Relaxed structures: Cmm2 V2MoO8(010) on P63/mmc InSe(0001)

2 cells of V2MoO8(010) on 2 of InSe(0001), with [001] along [11-20]; the film is strained by +0.7% and −4.6% in the plane and +1.8% along its normal. The learned potential PET-MAD placed the film on the substrate, for up to three pairs of terminations. DFT then relaxed up to 6 Å on each side of the interface, with the rest of the substrate held and the rest of the film rigid, and the same atoms of each slab alone.

The strained slab of Cmm2 V2MoO8(010) alone (6 Mo, 48 O and 12 V atoms), relaxed in r2SCAN+rVV10:
66
Lattice="4.0256 0 0 0 6.9726 0 0 0 40.96" pbc="T T F"
O 1.667 0.585 6.578
O 1.666 4.071 6.578
O 3.623 2.331 6.968
O 3.623 5.819 6.968
V 2.032 2.342 7.089
V 2.032 5.828 7.089
O 1.782 2.341 8.824
O 1.782 5.827 8.823
O 1.463 0.594 10.738
Mo 2.019 2.333 10.712
O 3.711 2.335 10.697
O 1.463 4.081 10.738
Mo 2.019 5.82 10.712
O 3.711 5.821 10.697
O 1.804 2.344 12.603
O 1.804 5.831 12.603
O 3.746 2.187 14.337
V 2.167 2.356 14.328
O 3.746 5.673 14.337
V 2.167 5.842 14.328
O 1.792 0.574 14.808
O 1.792 4.06 14.808
O 1.795 2.317 16.386
O 1.795 5.804 16.386
O 3.748 0.45 16.849
O 3.748 3.936 16.849
V 2.168 0.615 16.86
V 2.168 4.101 16.86
O 1.806 0.599 18.589
O 1.806 4.085 18.589
O 3.756 0.549 20.482
Mo 2.069 0.62 20.48
O 1.52 2.344 20.485
O 3.756 4.035 20.482
Mo 2.069 4.106 20.48
O 1.52 5.83 20.485
O 1.804 0.601 22.375
O 1.804 4.087 22.375
O 3.746 0.444 24.109
V 2.167 0.613 24.1
O 3.746 3.93 24.109
V 2.167 4.099 24.1
O 1.792 2.317 24.58
O 1.792 5.803 24.58
O 1.795 0.574 26.157
O 1.795 4.061 26.157
O 3.748 2.193 26.621
V 2.168 2.358 26.631
O 3.748 5.679 26.621
V 2.168 5.845 26.631
O 1.806 2.342 28.36
O 1.806 5.828 28.36
O 1.484 0.593 30.248
O 1.484 4.08 30.248
Mo 2.043 2.334 30.25
O 3.732 2.335 30.254
Mo 2.043 5.821 30.25
O 3.732 5.821 30.254
O 1.803 2.336 32.145
O 1.803 5.823 32.145
V 2.045 2.337 33.869
V 2.045 5.824 33.869
O 3.634 2.344 34.019
O 3.634 5.83 34.019
O 1.681 0.603 34.363
O 1.681 4.09 34.363
